Relaxed structures from a DFT study of interstitial H in amorphous In-Ga-Zn oxide (In:Ga:Zn = 4:2:3)

They can include metastable forms and reference structures, such as a clean host or a free molecule. Learned potentials proposed many of the starting structures, and made any amorphous part.

A periodic cell (Ga16HIn32O96Zn24, charge +1), relaxed in HSE06:
169
Lattice="13.0345 0 0 0 13.0345 0 0 0 13.0345" pbc="T T T"
In 12.569 6.42 0.151
O 10.791 7.689 0.32
In 8.194 4.17 0.356
O 12.858 4.378 0.53
O 0.144 1.2 0.578
O 5.776 0.277 0.785
O 7.669 8.462 0.764
In 3.269 5.574 0.942
Zn 9.085 7.02 0.907
O 8.135 11.476 0.913
O 6.317 3.353 0.991
Zn 1.73 8.547 1.363
In 12.016 12.551 1.363
O 8.377 1.304 1.501
O 4.799 9.991 1.462
O 3.092 0.867 1.591
Ga 6.613 1.638 1.634
Zn 11.422 9.046 1.584
In 6.162 11.49 1.724
O 13.002 7.65 1.825
O 12.418 10.618 1.805
Ga 1.363 1.158 1.947
O 8.677 5.407 2.027
O 11.239 2.801 2.07
O 2.974 7.245 2.195
O 2.042 10.138 2.322
O 3.492 4.253 2.476
Zn 12.798 3.77 2.597
Zn 5.308 3.882 2.609
Zn 7.821 8.965 2.653
O 9.839 9.421 2.729
Zn 9.184 11.356 2.679
In 9.757 1.737 2.946
O 0.511 12.821 2.937
O 10.493 12.78 3.095
O 1.144 2.471 3.188
Zn 3.709 10.372 3.215
Zn 4.138 0.719 3.275
O 5.732 1.907 3.251
O 7.39 10.763 3.334
Ga 0.708 10.947 3.256
O 4.9 11.965 3.443
Ga 7.814 5.641 3.615
In 0.138 6.93 3.754
O 7.479 7.464 3.794
O 0.563 4.966 3.914
O 6.275 4.739 4.048
Ga 3.293 7.586 3.959
In 2.5 3.985 4.229
O 8.5 2.738 4.29
O 4.402 8.942 4.491
In 10.698 9.309 4.63
O 12.6 10.198 4.61
Zn 1.111 1.119 4.697
O 11.429 7.355 4.698
O 1.581 7.946 4.75
H 11.824 2.211 4.755
O 2.116 11.068 4.77
Zn 6.148 11.198 4.754
O 3.054 0.934 4.863
O 10.914 1.946 4.91
O 3.37 6.015 4.954
In 6.46 2.587 5.107
O 8.785 5.364 5.182
In 11.156 12.698 5.248
O 9.835 11.096 5.285
O 4.24 3.365 5.414
Ga 9.758 3.57 5.363
O 11.208 4.713 5.535
Ga 7.519 8.001 5.551
Zn 3.318 12.208 5.681
Ga 10.263 6.412 5.79
O 13.016 0.157 5.888
O 1.425 3.036 5.855
In 5.129 5.311 5.882
O 9.326 8.209 5.945
In 1.213 9.639 5.919
O 6.998 9.747 5.985
O 6.923 0.876 6.25
In 0.007 4.405 6.391
O 6.128 7.171 6.447
O 4.99 11.427 6.362
In 4.969 9.171 6.572
Zn 2.485 6.746 6.657
In 3.148 2.106 6.783
O 6.507 3.898 6.777
In 8.607 10.786 6.876
O 2.905 8.695 7.036
O 9.273 3.243 7.13
O 10.265 0.062 7.163
Zn 8.095 5.065 7.249
O 0.816 6.051 7.282
O 2.841 0.045 7.448
In 8.509 1.197 7.619
O 9.693 6.219 7.573
O 0.418 10.537 7.606
O 3.928 5.692 7.659
In 0.913 12.524 7.65
In 5.64 12.912 7.699
O 4.844 1.888 8.098
O 12.221 3.781 8.241
O 7.763 12.183 8.222
Ga 9.891 7.919 8.383
O 11.729 7.959 8.477
O 9.244 9.687 8.452
Ga 6.067 3.348 8.59
Ga 10.464 3.565 8.562
O 2.3 2.751 8.689
O 5.124 9.271 8.729
Ga 11.155 0.343 8.785
Zn 2.861 4.631 8.945
O 7.01 5.144 8.877
O 12.932 0.683 8.985
In 3.035 8.926 9.111
Zn 12.825 9.469 9.06
O 10.124 1.796 9.223
O 7.276 2.033 9.167
In 5.241 6.26 9.237
In 0.023 6.459 9.243
Zn 0.429 2.664 9.279
O 1.198 8.161 9.744
O 5.097 12.512 9.663
Zn 3.699 1.899 9.812
O 4.747 4.138 9.815
O 2.373 10.74 9.924
O 10.698 12.027 9.9
O 9.629 4.264 9.981
O 1.32 5 10.031
In 8.775 11.237 9.958
O 3.654 7.187 10.12
O 9.406 7.492 10.119
Ga 6.062 9.141 10.3
In 8.294 5.772 10.441
Ga 3.499 12.046 10.428
O 6.606 7.329 10.459
Zn 6.384 0.601 10.639
In 8.737 2.43 10.765
O 12.323 9.815 10.925
O 2.62 0.612 10.986
O 7.253 10.335 10.952
O 8.182 0.35 11.205
O 12.159 6.643 11.186
O 0.061 2.558 11.282
In 10.871 8.321 11.28
O 5.006 1.783 11.409
Zn 2.209 7.415 11.354
O 7.273 3.817 11.49
Zn 1.122 10.375 11.528
Ga 11.399 11.46 11.547
Zn 0.721 0.696 11.569
O 9.903 10.217 11.733
In 1.321 4.177 11.912
O 5.114 8.922 11.9
In 5.212 3.842 11.962
O 0.127 11.979 12.009
O 3.922 11.652 12.206
O 8.142 6.107 12.502
O 9.722 2.954 12.574
O 3.181 3.771 12.642
In 6.309 7.329 12.623
O 2.282 9.134 12.558
Zn 8.213 10.009 12.682
In 3.95 0.645 12.807
O 1.658 6.231 12.761
O 10.727 12.792 12.825
Ga 3.961 9.942 12.892
Zn 8.806 0.042 13.021
In 11.687 2.658 13.022
O 5.103 5.752 13.014

A periodic cell (Ga16HIn32O96Zn24, charge -1), relaxed in r2SCAN:
169
Lattice="13.0345 0 0 0 13.0345 0 0 0 13.0345" pbc="T T T"
In 11.678 2.646 0.048
In 12.534 6.396 0.147
O 12.804 4.378 0.316
O 10.774 7.697 0.344
In 8.21 4.152 0.414
O 0.213 1.245 0.569
O 5.783 0.283 0.739
O 7.679 8.516 0.765
In 3.221 5.521 0.922
Zn 9.064 7.045 0.949
O 8.171 11.535 0.883
O 6.267 3.379 0.992
Zn 1.706 8.486 1.341
In 12.085 12.54 1.281
O 8.366 1.391 1.479
O 4.853 9.973 1.463
O 3.142 0.942 1.638
Ga 6.589 1.651 1.611
Zn 11.45 9.038 1.605
O 12.524 10.567 1.645
In 6.198 11.506 1.71
O 12.997 7.593 1.859
Ga 1.392 1.185 1.972
O 11.112 2.777 2.072
O 8.7 5.428 2.07
O 2.974 7.204 2.167
O 2.129 10.098 2.239
O 3.428 4.189 2.468
Zn 5.257 3.881 2.62
Zn 9.248 11.396 2.63
Zn 7.846 9.004 2.679
O 9.864 9.448 2.722
O 10.627 12.731 2.881
O 0.593 12.768 2.868
In 9.676 1.665 3.075
Zn 3.751 10.339 3.224
Ga 0.766 10.904 3.151
Zn 4.155 0.715 3.332
O 5.753 1.905 3.256
O 1.118 2.422 3.279
O 7.461 10.827 3.327
Zn 12.398 3.304 3.357
O 4.933 11.96 3.438
Ga 7.812 5.627 3.651
O 7.385 7.489 3.712
In 0.063 6.851 3.794
Ga 3.286 7.524 3.93
O 6.231 4.753 4.037
O 0.421 4.856 4.132
O 8.542 3.136 4.278
In 2.457 3.932 4.255
O 12.736 9.985 4.427
O 4.389 8.881 4.458
In 10.75 9.379 4.634
H 9.137 0.604 4.662
O 11.358 7.378 4.709
O 2.197 11.009 4.708
Zn 1.039 1.088 4.763
O 11.255 2.211 4.764
O 1.585 7.825 4.759
Zn 6.204 11.205 4.753
O 3.025 0.903 4.88
O 3.352 5.946 4.925
In 6.527 2.639 5.087
In 10.993 13.014 5.209
O 4.243 3.333 5.413
Ga 9.977 3.392 5.42
O 8.495 5.845 5.375
O 9.982 11.141 5.378
Ga 7.558 7.841 5.529
O 11.066 4.851 5.632
Zn 3.321 12.176 5.679
O 12.974 -0.001 5.835
O 1.42 2.991 5.931
In 5.112 5.297 5.887
Ga 10.2 6.525 5.889
In 1.249 9.59 5.855
O 6.988 9.671 5.903
O 9.323 8.369 6.022
O 6.865 0.911 6.245
In 12.99 4.401 6.34
O 5.008 11.405 6.339
O 6.079 7.164 6.482
In 4.992 9.13 6.535
Zn 2.444 6.728 6.618
In 3.161 2.079 6.801
O 6.502 3.898 6.8
In 8.619 10.649 6.824
O 2.922 8.67 7.012
O 10.305 0.246 7.205
O 9.288 3.242 7.15
Zn 8.103 5.072 7.244
O 0.764 6.071 7.249
O 2.856 13.032 7.463
In 8.478 1.184 7.592
O 3.889 5.694 7.645
O 0.46 10.466 7.569
In 0.897 12.47 7.606
O 9.672 6.279 7.682
In 5.626 12.888 7.703
O 4.845 1.873 8.144
O 12.227 3.801 8.236
O 7.762 12.164 8.154
Ga 9.854 7.965 8.478
O 11.697 8.013 8.495
O 9.181 9.708 8.537
Ga 6.071 3.349 8.602
Ga 10.472 3.591 8.602
O 2.309 2.76 8.713
O 5.138 9.277 8.724
Ga 11.189 0.408 8.818
Zn 2.853 4.647 8.935
O 7.018 5.153 8.885
O 12.986 0.667 8.972
In 3.035 8.942 9.092
Zn 12.84 9.488 9.061
O 7.294 2.036 9.176
Zn 0.433 2.644 9.237
In 5.251 6.297 9.191
In 13.02 6.472 9.211
O 10.197 1.854 9.334
O 1.197 8.166 9.718
O 5.121 12.468 9.692
Zn 3.702 1.938 9.842
O 4.745 4.149 9.807
O 2.356 10.757 9.924
O 10.725 12.029 9.853
O 9.63 4.316 10.003
O 1.337 5.065 10.017
In 8.75 11.323 9.959
O 3.659 7.197 10.11
O 9.376 7.543 10.22
Ga 6.064 9.168 10.309
Ga 3.497 12.051 10.441
In 8.274 5.797 10.483
O 6.6 7.348 10.475
Zn 6.385 0.588 10.662
In 8.744 2.449 10.777
O 12.348 9.864 10.914
O 2.633 0.631 10.984
O 7.244 10.371 10.973
O 8.193 0.314 11.183
O 0.05 2.52 11.202
O 12.165 6.708 11.167
Zn 2.183 7.385 11.315
In 10.884 8.38 11.319
O 5.029 1.791 11.404
Zn 0.722 0.723 11.544
O 7.278 3.834 11.508
Ga 11.415 11.511 11.518
Zn 1.132 10.385 11.565
O 9.923 10.282 11.753
In 1.275 4.158 11.864
O 5.091 8.951 11.899
In 5.214 3.867 11.958
O 0.154 12.008 12.024
O 3.871 11.663 12.242
O 2.273 9.117 12.544
O 9.71 2.957 12.574
O 3.161 3.736 12.6
O 8.107 6.112 12.563
In 6.286 7.363 12.657
Zn 8.228 10.04 12.679
O 10.773 12.911 12.734
In 3.926 0.684 12.817
O 1.645 6.254 12.755
Ga 3.935 9.947 12.928
Zn 8.863 0.113 13.03
O 5.064 5.771 13.002

A periodic cell (Ga16HIn32O96Zn24, charge -1), relaxed in HSE06:
169
Lattice="13.0345 0 0 0 13.0345 0 0 0 13.0345" pbc="T T T"
In 11.681 2.692 0.066
In 12.566 6.41 0.15
O 12.816 4.4 0.292
O 10.796 7.684 0.346
In 8.203 4.155 0.402
O 0.161 1.243 0.58
O 7.689 8.493 0.745
O 5.768 0.294 0.788
In 3.242 5.531 0.927
Zn 9.076 7.029 0.921
O 8.137 11.513 0.871
O 6.285 3.374 1.008
In 12.063 12.537 1.297
Zn 1.731 8.48 1.351
O 8.368 1.355 1.515
O 4.846 9.994 1.459
O 3.113 0.951 1.61
Ga 6.602 1.655 1.637
Zn 11.455 9.032 1.615
O 12.509 10.577 1.661
In 6.187 11.511 1.72
O 13.009 7.583 1.87
Ga 1.368 1.191 1.961
O 11.106 2.822 2.075
O 8.677 5.424 2.055
O 3.002 7.206 2.177
O 2.111 10.09 2.264
O 3.426 4.216 2.483
Zn 5.25 3.87 2.632
Zn 9.232 11.407 2.613
Zn 7.85 9.01 2.654
O 9.866 9.462 2.724
O 10.609 12.748 2.883
O 0.589 12.77 2.858
In 9.697 1.686 3.074
Zn 3.74 10.344 3.22
Ga 0.751 10.907 3.158
Zn 4.141 0.719 3.308
O 5.75 1.911 3.272
O 1.113 2.431 3.267
O 7.451 10.83 3.321
Zn 12.396 3.318 3.377
O 4.921 11.963 3.439
Ga 7.79 5.643 3.632
O 7.369 7.496 3.688
In 0.059 6.862 3.808
Ga 3.283 7.525 3.942
O 6.231 4.749 4.043
O 0.421 4.877 4.146
O 8.543 3.102 4.296
In 2.447 3.94 4.258
O 12.736 9.973 4.432
O 4.37 8.894 4.471
In 10.75 9.39 4.627
H 9.162 0.606 4.703
Zn 1.039 1.077 4.742
O 11.358 7.389 4.708
O 2.176 11.028 4.722
Zn 6.184 11.199 4.748
O 11.244 2.231 4.755
O 1.58 7.826 4.768
O 3.02 0.914 4.866
O 3.351 5.955 4.939
In 6.535 2.647 5.091
In 10.958 13.028 5.229
O 8.497 5.837 5.345
O 4.224 3.345 5.42
Ga 9.973 3.402 5.431
O 10.007 11.133 5.423
Ga 7.538 7.85 5.498
O 11.064 4.859 5.654
Zn 3.317 12.191 5.681
O 12.939 0.015 5.811
In 1.256 9.595 5.849
O 1.415 3.011 5.927
In 5.103 5.294 5.889
Ga 10.182 6.536 5.865
O 6.97 9.676 5.901
O 9.297 8.38 5.955
O 6.873 0.931 6.257
O 5.004 11.421 6.349
In 12.986 4.407 6.356
O 6.07 7.166 6.441
In 4.989 9.126 6.537
Zn 2.448 6.727 6.629
In 3.147 2.08 6.791
O 6.491 3.901 6.796
In 8.613 10.612 6.811
O 2.927 8.672 7.015
O 10.305 0.281 7.229
O 9.291 3.241 7.16
Zn 8.094 5.08 7.233
O 0.78 6.049 7.279
O 2.799 0.021 7.437
In 8.477 1.184 7.59
O 0.478 10.473 7.56
In 0.854 12.484 7.567
O 3.904 5.693 7.66
O 9.64 6.317 7.652
In 5.65 12.891 7.694
O 4.84 1.865 8.127
O 7.778 12.143 8.135
O 12.223 3.772 8.231
Ga 9.874 7.949 8.501
O 11.712 7.992 8.51
O 9.194 9.683 8.515
Ga 6.068 3.338 8.592
Ga 10.474 3.572 8.611
O 2.309 2.751 8.709
O 5.144 9.286 8.717
Ga 11.173 0.409 8.846
Zn 2.847 4.627 8.924
O 7.013 5.148 8.885
O 12.969 0.65 8.962
Zn 12.85 9.482 9.047
In 3.052 8.943 9.084
O 7.298 2.033 9.165
Zn 0.43 2.62 9.24
In 5.241 6.259 9.224
In 0.021 6.487 9.23
O 10.206 1.859 9.372
O 1.222 8.175 9.716
O 5.116 12.497 9.67
Zn 3.7 1.91 9.831
O 4.753 4.136 9.812
O 2.395 10.738 9.939
In 8.759 11.284 9.927
O 10.704 12.023 9.865
O 9.62 4.313 9.995
O 1.359 5.082 10.034
O 3.689 7.226 10.119
O 9.402 7.518 10.231
Ga 6.065 9.147 10.298
Ga 3.513 12.048 10.441
In 8.277 5.79 10.468
O 6.602 7.332 10.469
Zn 6.385 0.607 10.649
In 8.742 2.451 10.786
O 12.347 9.854 10.905
O 7.255 10.354 10.932
O 2.642 0.612 10.998
O 8.183 0.345 11.198
O 0.082 2.526 11.215
O 12.2 6.723 11.18
Zn 2.208 7.398 11.324
In 10.902 8.365 11.326
O 5.018 1.788 11.42
O 7.27 3.814 11.516
Zn 1.137 10.384 11.547
Ga 11.408 11.487 11.521
Zn 0.721 0.718 11.556
O 9.923 10.243 11.733
In 1.292 4.167 11.863
O 5.13 8.945 11.91
In 5.213 3.854 11.964
O 0.147 12.001 12.004
O 3.922 11.66 12.228
O 8.113 6.095 12.539
O 9.712 2.962 12.583
O 3.169 3.771 12.604
In 6.303 7.344 12.645
O 2.293 9.13 12.551
Zn 8.221 10.033 12.655
In 3.94 0.662 12.82
O 1.669 6.268 12.77
O 10.753 12.83 12.757
Ga 3.959 9.944 12.913
Zn 8.85 0.097 13.032
O 5.082 5.765 13.004

A periodic cell (Ga16HIn32O96Zn24, charge -1), relaxed in r2SCAN:
169
Lattice="13.0345 0 0 0 13.0345 0 0 0 13.0345" pbc="T T T"
In 12.498 6.299 0.108
O 10.764 7.587 0.305
In 8.275 4.077 0.416
O 12.811 4.278 0.377
O 0.27 1.18 0.548
O 5.785 0.287 0.807
In 3.198 5.5 0.924
Zn 9.055 7.015 0.949
O 7.644 8.465 0.888
O 8.104 11.56 0.858
O 6.277 3.417 1.005
Zn 1.703 8.449 1.242
In 12.086 12.464 1.169
O 8.418 1.604 1.334
Zn 11.427 8.986 1.508
O 4.764 9.991 1.46
Ga 6.616 1.679 1.611
O 12.494 10.511 1.634
O 3.114 0.841 1.667
In 6.163 11.463 1.72
O 12.992 7.572 1.78
Ga 1.371 1.118 2.011
O 11.194 2.713 2.063
O 8.698 5.406 2.054
O 2.931 7.173 2.193
O 2.103 10.007 2.265
O 3.542 4.217 2.501
Zn 9.193 11.208 2.569
O 10.457 12.607 2.552
Zn 5.383 3.961 2.687
O 9.864 9.301 2.693
Zn 7.844 8.837 2.839
O 0.503 12.724 2.863
In 9.781 1.507 2.97
Zn 12.588 3.586 2.986
Ga 0.738 10.867 3.099
O 5.757 1.925 3.242
Zn 3.724 10.355 3.228
Zn 4.193 0.706 3.313
O 1.132 2.434 3.255
O 7.413 10.682 3.316
O 4.958 11.945 3.476
Ga 7.981 5.664 3.709
In 0.17 6.957 3.729
Ga 3.376 7.531 3.926
O 6.424 4.751 4.131
O 0.493 4.948 4.084
O 7.679 7.437 4.119
O 8.497 2.652 4.246
In 2.545 3.982 4.265
O 12.797 9.879 4.383
O 4.444 8.915 4.466
In 10.817 9.325 4.571
O 2.2 11.047 4.681
Zn 1.1 1.166 4.806
O 11.484 7.274 4.757
O 1.685 7.777 4.837
Zn 6.219 11.1 4.775
O 3.073 0.923 4.882
O 3.495 5.955 4.923
O 11.493 3.297 4.973
O 9.272 5.37 5.035
H 11.589 2.323 5.062
In 6.448 2.58 5.136
O 9.975 11.169 5.172
In 11.036 13 5.194
Ga 9.655 3.604 5.268
O 4.339 3.341 5.452
Zn 3.356 12.182 5.652
In 1.324 9.592 5.826
O 13.014 0.155 5.944
O 1.521 3.049 5.883
In 5.216 5.321 5.975
Ga 7.719 7.906 5.959
Ga 10.336 6.623 6.084
O 9.593 8.478 6.051
O 7.125 9.717 6.104
O 6.867 0.859 6.247
In 12.969 4.362 6.321
O 5.014 11.371 6.334
O 6.05 7.219 6.529
Zn 2.53 6.764 6.588
In 5.038 9.146 6.602
In 3.186 2.073 6.816
In 8.79 10.888 6.834
O 6.593 3.888 6.856
O 9.298 3.184 7.017
O 2.956 8.695 7.034
O 11.199 5.329 7.107
O 10.188 12.999 7.228
O 1.041 5.799 7.396
O 8.734 6.743 7.391
O 0.378 10.436 7.464
O 2.894 13.01 7.463
In 8.474 1.216 7.596
Zn 8.166 4.9 7.628
In 0.946 12.401 7.642
O 3.888 5.635 7.685
In 5.595 12.862 7.718
O 12.363 3.25 8.046
O 4.831 1.867 8.166
O 7.689 12.233 8.183
Ga 10.632 3.668 8.32
O 11.51 7.937 8.319
Ga 9.653 8.08 8.451
Zn 2.409 4.702 8.607
O 9.15 9.846 8.558
O 2.267 2.755 8.704
Ga 6.006 3.331 8.659
Ga 11.125 0.331 8.813
O 5.088 9.398 8.793
Zn 12.706 9.42 8.902
O 6.827 5.088 9.043
O 12.931 0.398 9.097
In 12.845 6.447 9.079
In 2.984 8.991 9.119
O 10.175 1.869 9.17
O 7.275 2.04 9.186
Zn 0.454 2.329 9.255
In 5.048 6.149 9.393
O 9.451 4.413 9.505
O 1.097 8.128 9.528
O 5.134 12.468 9.721
Zn 3.682 2.105 9.922
O 4.66 4.018 9.932
O 2.282 10.836 9.863
O 10.56 12.039 9.924
In 8.571 11.45 9.971
O 1.287 5.213 10.109
O 3.604 7.312 10.196
O 9.36 7.518 10.186
Ga 6.032 9.137 10.337
Ga 3.48 12.087 10.419
In 8.194 5.803 10.518
O 6.521 7.308 10.512
Zn 6.37 0.671 10.646
In 8.811 2.509 10.658
O 12.275 9.872 10.734
O 2.628 0.666 10.981
O 7.339 10.226 11.018
O 12.148 6.717 11.113
Zn 1.935 7.103 11.093
O 8.177 0.343 11.174
O 0.075 2.447 11.199
In 10.861 8.376 11.316
O 5.029 1.779 11.486
O 7.337 3.791 11.521
Zn 1.056 10.318 11.473
Ga 11.363 11.496 11.496
Zn 0.751 0.624 11.592
In 1.279 4.08 11.86
In 5.245 3.835 12.041
O 5.125 8.988 11.963
O 10.063 10.224 12.076
O 0.085 11.921 12.075
O 3.839 11.662 12.215
O 9.86 3.182 12.359
O 2.22 9.132 12.484
O 10.8 0.076 12.643
O 8.072 6.091 12.577
O 3.143 3.703 12.654
In 6.261 7.365 12.7
O 1.602 6.219 12.765
Zn 8.248 9.988 12.76
In 3.927 0.651 12.851
Ga 3.867 9.941 12.906
Zn 8.876 0.112 13.022
In 11.682 2.499 13.015
O 5.028 5.771 12.988

A periodic cell (Ga16HIn32O96Zn24, charge -1), relaxed in HSE06:
169
Lattice="13.0345 0 0 0 13.0345 0 0 0 13.0345" pbc="T T T"
In 11.697 2.564 0.01
In 12.539 6.327 0.111
O 12.823 4.314 0.334
O 10.787 7.563 0.307
In 8.264 4.066 0.402
O 0.211 1.181 0.564
O 8.065 11.536 0.83
O 5.767 0.291 0.853
In 3.224 5.51 0.933
Zn 9.069 6.985 0.92
O 7.656 8.431 0.867
O 6.281 3.407 1.015
In 12.06 12.453 1.171
Zn 1.733 8.445 1.259
O 8.413 1.572 1.364
Zn 11.418 8.983 1.506
O 4.75 10.008 1.455
O 3.086 0.855 1.642
Ga 6.62 1.679 1.635
O 12.481 10.514 1.645
In 6.15 11.46 1.723
O 13.01 7.567 1.793
Ga 1.345 1.121 2.002
O 8.665 5.39 2.031
O 11.177 2.754 2.078
O 2.974 7.177 2.201
O 2.081 9.988 2.312
O 3.525 4.239 2.52
Zn 9.175 11.21 2.525
O 10.426 12.616 2.518
Zn 5.364 3.945 2.692
O 9.863 9.317 2.694
Zn 7.845 8.836 2.818
O 0.5 12.72 2.847
In 9.789 1.514 2.983
Zn 12.566 3.568 3.064
Ga 0.713 10.867 3.104
Zn 3.711 10.363 3.232
Zn 4.178 0.707 3.294
O 5.751 1.93 3.258
O 1.125 2.433 3.253
O 7.4 10.68 3.3
O 4.947 11.946 3.474
Ga 7.958 5.657 3.686
In 0.165 6.955 3.737
Ga 3.368 7.538 3.94
O 6.406 4.754 4.13
O 0.486 4.958 4.114
O 7.671 7.431 4.096
O 8.497 2.661 4.263
In 2.534 3.989 4.278
O 12.785 9.901 4.409
O 4.429 8.925 4.481
In 10.812 9.343 4.563
O 11.466 7.289 4.707
O 2.186 11.069 4.708
Zn 1.105 1.149 4.789
O 1.671 7.787 4.837
Zn 6.201 11.088 4.762
O 3.073 0.933 4.876
O 3.479 5.966 4.942
O 11.493 3.28 5.002
O 9.253 5.368 5.001
H 11.57 2.31 5.085
In 6.448 2.595 5.139
O 9.98 11.166 5.212
In 10.974 13.024 5.204
Ga 9.657 3.615 5.28
O 4.325 3.35 5.458
Zn 3.361 12.196 5.664
In 1.331 9.601 5.821
O 12.961 0.186 5.91
O 1.515 3.067 5.892
Ga 7.715 7.9 5.934
In 5.199 5.323 5.973
Ga 10.323 6.62 6.025
O 9.589 8.463 6.015
O 7.119 9.709 6.092
O 6.872 0.892 6.261
O 5.022 11.385 6.347
In 12.967 4.372 6.351
O 6.047 7.217 6.5
Zn 2.528 6.766 6.604
In 5.042 9.141 6.602
In 3.174 2.076 6.813
In 8.773 10.862 6.83
O 6.572 3.9 6.854
O 9.284 3.201 7.029
O 11.16 5.306 7.02
O 2.963 8.696 7.035
O 10.175 13.028 7.242
O 2.826 0.002 7.441
O 1.036 5.809 7.421
O 8.736 6.752 7.373
O 0.412 10.445 7.467
In 8.476 1.228 7.592
Zn 8.145 4.919 7.605
In 0.887 12.43 7.58
O 3.9 5.636 7.699
In 5.62 12.874 7.708
O 12.369 3.349 8.121
O 4.825 1.862 8.151
O 7.696 12.223 8.161
Ga 10.617 3.687 8.325
O 11.539 7.913 8.329
Ga 9.681 8.065 8.435
O 9.168 9.831 8.535
Zn 2.413 4.698 8.613
O 2.267 2.756 8.709
Ga 6.006 3.323 8.652
Ga 11.098 0.33 8.833
O 5.109 9.386 8.783
Zn 12.722 9.42 8.896
O 6.838 5.079 9.048
O 12.905 0.416 9.054
In 12.904 6.476 9.126
In 3.011 8.991 9.109
O 10.17 1.88 9.175
O 7.277 2.038 9.175
Zn 0.447 2.33 9.267
In 5.058 6.125 9.402
O 9.466 4.412 9.54
O 1.132 8.148 9.55
O 5.129 12.492 9.694
Zn 3.681 2.084 9.917
O 4.681 4.007 9.937
O 2.332 10.805 9.893
In 8.566 11.451 9.942
O 10.55 12.02 9.927
O 1.334 5.24 10.136
O 3.647 7.327 10.187
O 9.387 7.507 10.169
Ga 6.047 9.115 10.327
Ga 3.496 12.084 10.421
In 8.211 5.809 10.497
O 6.531 7.29 10.507
Zn 6.367 0.685 10.639
In 8.811 2.506 10.658
O 12.274 9.858 10.728
O 2.633 0.645 11.001
O 7.365 10.207 10.977
O 12.173 6.724 11.125
Zn 2.001 7.129 11.123
O 8.171 0.339 11.162
O 0.109 2.455 11.222
In 10.873 8.357 11.313
O 5.018 1.771 11.502
O 7.331 3.752 11.533
Zn 1.065 10.313 11.461
Ga 11.355 11.466 11.504
Zn 0.747 0.622 11.618
In 1.301 4.096 11.861
In 5.248 3.82 12.046
O 5.168 8.977 11.968
O 10.089 10.166 12.104
O 0.087 11.91 12.061
O 3.896 11.656 12.203
O 9.849 3.131 12.381
O 8.086 6.063 12.545
O 2.243 9.14 12.498
O 10.779 13.011 12.636
O 3.154 3.737 12.656
In 6.281 7.339 12.687
Zn 8.251 9.971 12.733
O 1.635 6.24 12.787
In 3.94 0.625 12.857
Ga 3.896 9.934 12.885
Zn 8.867 0.098 13.021
O 5.05 5.76 12.992
